Relaxed structures: Fm-3m Ir(100) on Fm-3m ZrB12(100)

4 cells of Ir(100) on 1 of ZrB12(100), with [01-1] along [011]; the film is strained by −3.6% and −3.6% in the plane and +2.7% along its normal. The learned potential PET-MAD placed the film on the substrate, for up to three pairs of terminations. DFT then relaxed up to 6 Å on each side of the interface, with the rest of the substrate held and the rest of the film rigid, and the same atoms of each slab alone.

The interface (36 B, 28 Ir and 3 Zr atoms), relaxed in r2SCAN+rVV10:
67
Lattice="5.2242 0 0 0 5.2242 0 0 0 38.4" pbc="T T F"
B 4.634 0.591 7.625
B 0.999 0.994 7.556
B 4.235 4.23 7.556
B 0.591 4.636 7.614
B 1.963 1.96 8.4
B 3.266 3.268 8.403
B 3.645 1.582 8.607
B 1.581 3.642 8.599
B 2.582 0.85 9.814
B 0.852 2.583 9.814
B 4.378 2.639 9.815
B 2.632 4.377 9.815
Zr 0.001 5.222 10.056
B 1.718 1.715 11.079
B 3.487 1.74 11.089
B 1.741 3.482 11.093
B 3.51 3.511 11.076
B 0.886 0.886 12.292
B 4.338 0.886 12.292
B 0.886 4.338 12.292
B 4.338 4.338 12.292
B 1.767 0 13.56
B 3.456 0 13.559
B 0 1.768 13.56
B 0 3.457 13.56
Zr 2.611 2.612 13.662
B 0.892 0.893 14.822
B 4.327 0.896 14.818
B 0.895 4.328 14.82
B 4.33 4.331 14.822
B 1.732 1.732 16.045
B 3.492 1.731 16.049
B 3.49 3.491 16.045
B 1.73 3.494 16.052
Zr 5.221 0.001 16.983
B 2.613 0.847 17.331
B 0.845 2.61 17.332
B 4.375 2.611 17.332
B 2.614 4.378 17.332
Ir 1.316 1.314 19.125
Ir 3.91 1.313 19.128
Ir 1.316 3.908 19.124
Ir 3.909 3.907 19.127
Ir 0.001 2.611 21.115
Ir 2.613 2.611 21.143
Ir 0.001 5.223 21.096
Ir 2.613 5.223 21.115
Ir 1.304 1.303 23.072
Ir 3.922 1.302 23.072
Ir 1.304 3.92 23.072
Ir 3.921 3.919 23.072
Ir 0.001 2.611 25.055
Ir 2.613 2.611 25.055
Ir 0.001 5.223 25.055
Ir 2.613 5.223 25.055
Ir 1.308 1.304 27.029
Ir 3.92 1.304 27.029
Ir 1.308 3.916 27.029
Ir 3.92 3.916 27.029
Ir 0.004 2.608 28.996
Ir 2.616 2.608 28.996
Ir 0.004 5.22 28.996
Ir 2.616 5.22 28.996
Ir 1.312 1.3 30.899
Ir 3.924 1.3 30.899
Ir 1.312 3.912 30.899
Ir 3.924 3.912 30.899

The slab of Fm-3m ZrB12(100) alone (36 B and 3 Zr atoms), relaxed in r2SCAN+rVV10:
39
Lattice="5.2242 0 0 0 5.2242 0 0 0 23.04" pbc="T T F"
B 0.999 0.994 6.616
B 4.235 4.23 6.616
B 4.634 0.591 6.686
B 0.591 4.636 6.675
B 1.963 1.96 7.46
B 3.266 3.268 7.464
B 3.645 1.582 7.667
B 1.581 3.642 7.66
B 2.582 0.85 8.874
B 0.852 2.583 8.875
B 4.378 2.639 8.875
B 2.632 4.377 8.876
Zr 0.001 5.222 9.117
B 1.718 1.715 10.14
B 3.487 1.74 10.149
B 3.51 3.511 10.136
B 1.741 3.482 10.153
B 0.886 0.886 11.353
B 4.338 0.886 11.353
B 0.886 4.338 11.353
B 4.338 4.338 11.353
Zr 2.626 2.627 12.497
B 5.189 1.784 12.618
B 5.205 3.476 12.645
B 1.784 5.189 12.619
B 3.476 5.206 12.645
B 0.911 0.911 13.839
B 4.346 0.914 13.91
B 0.914 4.346 13.91
B 4.352 4.353 13.935
B 1.81 1.81 14.959
B 3.543 1.739 15.201
B 1.739 3.543 15.2
B 3.622 3.621 15.291
Zr 0.08 0.08 16.024
B 4.639 2.558 16.203
B 2.558 4.638 16.202
B 2.38 1.084 16.432
B 1.085 2.379 16.432

The strained slab of Fm-3m Ir(100) alone (28 Ir atoms), relaxed in r2SCAN+rVV10:
28
Lattice="5.2242 0 0 0 5.2242 0 0 0 25.6" pbc="T T F"
Ir 1.304 1.309 6.936
Ir 3.916 1.309 6.936
Ir 1.304 3.921 6.936
Ir 3.916 3.921 6.936
Ir 2.61 0.003 8.839
Ir 5.222 0.003 8.839
Ir 2.61 2.615 8.839
Ir 5.222 2.615 8.839
Ir 1.304 1.309 10.819
Ir 3.916 1.309 10.819
Ir 1.304 3.921 10.819
Ir 3.916 3.921 10.819
Ir 2.61 0.004 12.8
Ir 5.222 0.004 12.8
Ir 2.61 2.616 12.8
Ir 5.222 2.616 12.8
Ir 1.305 1.308 14.775
Ir 3.917 1.308 14.775
Ir 1.305 3.92 14.775
Ir 3.917 3.92 14.775
Ir 0.001 0 16.741
Ir 2.613 0 16.741
Ir 0.001 2.612 16.741
Ir 2.613 2.612 16.741
Ir 1.309 1.304 18.644
Ir 3.921 1.304 18.644
Ir 1.309 3.916 18.644
Ir 3.921 3.916 18.644

The interface (36 B, 28 Ir and 3 Zr atoms), relaxed in r2SCAN+rVV10:
67
Lattice="5.2242 0 0 0 5.2242 0 0 0 38.4" pbc="T T F"
B 3.676 0.275 7.537
B 4.969 1.526 7.528
B 2.029 0.072 7.757
B 5.166 3.155 7.81
Zr 2.651 2.558 7.961
B 0.992 4.239 8.683
B 0.922 0.889 8.772
B 4.322 4.308 8.762
B 4.394 0.838 9.005
B 1.74 3.482 10.034
B 1.733 1.701 10.066
B 3.524 3.491 10.058
B 3.518 1.706 10.16
Zr 0.007 0.004 11.313
B 2.579 0.823 11.347
B 0.857 2.624 11.322
B 4.399 2.647 11.348
B 2.602 4.366 11.321
B 1.726 1.726 12.59
B 3.498 1.726 12.59
B 1.726 3.498 12.59
B 3.498 3.498 12.59
B 0.882 0.885 13.771
B 4.346 0.879 13.759
B 0.881 4.343 13.769
B 4.339 4.343 13.771
Zr 2.602 2.622 14.844
B 1.775 0.002 15.029
B 3.449 0.005 15.027
B 5.219 1.775 15.027
B 5.222 3.449 15.028
B 0.876 0.88 16.268
B 4.324 0.9 16.261
B 0.896 4.328 16.259
B 4.345 4.348 16.268
B 1.349 1.358 17.827
B 3.861 1.364 17.825
B 1.359 3.865 17.823
B 3.867 3.875 17.827
Ir 2.607 0.003 19.023
Ir 5.221 2.617 19.024
Ir 2.609 2.615 19.061
Ir 5.219 0.005 19.251
Ir 1.304 1.312 21.174
Ir 3.913 1.311 21.174
Ir 1.303 3.921 21.174
Ir 3.912 3.92 21.174
Ir 2.608 0.004 23.107
Ir 5.22 0.004 23.126
Ir 2.608 2.616 23.118
Ir 5.22 2.616 23.107
Ir 1.302 1.31 25.093
Ir 3.914 1.31 25.093
Ir 1.302 3.922 25.093
Ir 3.914 3.922 25.093
Ir 2.609 0.003 27.067
Ir 5.221 0.003 27.067
Ir 2.609 2.615 27.067
Ir 5.221 2.615 27.067
Ir 1.305 1.307 29.034
Ir 3.917 1.307 29.034
Ir 1.305 3.919 29.034
Ir 3.917 3.919 29.034
Ir 0.001 2.611 30.937
Ir 2.613 2.611 30.937
Ir 0.001 5.223 30.937
Ir 2.613 5.223 30.937

The slab of Fm-3m ZrB12(100) alone (36 B and 3 Zr atoms), relaxed in r2SCAN+rVV10:
39
Lattice="5.2242 0 0 0 5.2242 0 0 0 23.04" pbc="T T F"
B 3.676 0.275 6.628
B 4.969 1.526 6.619
B 2.029 0.072 6.848
B 5.166 3.155 6.901
Zr 2.651 2.558 7.053
B 0.992 4.239 7.774
B 0.922 0.889 7.863
B 4.322 4.308 7.853
B 4.394 0.838 8.096
B 1.74 3.482 9.126
B 3.524 3.491 9.15
B 1.733 1.701 9.158
B 3.518 1.706 9.251
Zr 0.007 0.004 10.405
B 2.579 0.823 10.439
B 0.857 2.624 10.414
B 4.399 2.647 10.439
B 2.602 4.366 10.412
B 1.726 1.726 11.681
B 3.498 1.726 11.681
B 1.726 3.498 11.681
B 3.498 3.498 11.681
B 0.862 0.865 12.858
B 4.316 0.908 12.902
B 0.913 4.312 12.914
B 4.359 4.362 12.858
Zr 2.604 2.619 13.869
B 3.466 0.026 14.159
B 5.199 1.758 14.159
B 0.008 3.456 14.156
B 1.769 5.217 14.157
B 1.028 1.026 15.383
B 4.197 4.195 15.383
B 0.663 4.56 15.545
B 4.567 0.656 15.557
B 3.596 1.626 16.392
B 2.024 2.016 16.394
B 3.207 3.199 16.391
B 1.633 3.589 16.378
